Relaxed crystal structures

Cu2TcCl6 (R-3), relaxed in r2SCAN+rVV10:
{"group": "R-3", "cell": {"a": 6.187, "c": 17.206}, "sites": [["Cu", "6c", 0, 0, 0.2551], ["Tc", "3a", 0, 0, 0], ["Cl", "18f", -0.0173, 0.3019, 0.9192]]}

MnSnI4 (C2/m), relaxed in r2SCAN+rVV10:
{"group": "C2/m", "cell": {"a": 15.571, "b": 4.27, "c": 7.618, "beta": 117.9}, "sites": [["Mn", "2a", 0, 0, 0], ["Sn", "2d", 0, 0.5, 0.5], ["I", "4i", 0.1278, 0, 0.8194], ["I", "4i", 0.3776, 0, 0.7331]]}

MnSnI4 (P2/c), relaxed in r2SCAN+rVV10:
{"group": "P2/c", "cell": {"a": 6.919, "b": 8.765, "c": 7.387, "beta": 88.36}, "sites": [["Mn", "2e", 0, 0.1216, 0.25], ["Sn", "2e", 0, 0.6276, 0.25], ["I", "4g", 0.2419, 0.1093, 0.568], ["I", "4g", 0.2581, 0.6474, 0.5943]]}

GdSbI6 (C2), relaxed in r2SCAN+rVV10:
{"group": "C2", "cell": {"a": 7.519, "b": 13.012, "c": 7.381, "beta": 109.67}, "sites": [["Gd", "2a", 0, 0, 0], ["Sb", "2a", 0, 0.6667, 0], ["I", "4c", 0.2426, 0.8324, 0.2557], ["I", "4c", 0.246, 0.6648, 0.7494], ["I", "4c", 0.2499, 0.0036, 0.7484]]}

GdSiBr (P-3m1), relaxed in r2SCAN+rVV10:
{"group": "P-3m1", "cell": {"a": 4.032, "c": 10.616}, "sites": [["Gd", "2c", 0, 0, 0.1822], ["Si", "2d", "1/3", "2/3", 0.0094], ["Br", "2d", "1/3", "2/3", 0.6455]]}

GdBiBr6 (C2), relaxed in r2SCAN+rVV10:
{"group": "C2", "cell": {"a": 7.165, "b": 12.389, "c": 6.781, "beta": 110.47}, "sites": [["Gd", "2a", 0, 0, 0], ["Bi", "2a", 0, 0.6673, 0], ["Br", "4c", 0.2426, 0.0036, 0.7485], ["Br", "4c", 0.2378, 0.8358, 0.2579], ["Br", "4c", 0.2482, 0.661, 0.7477]]}
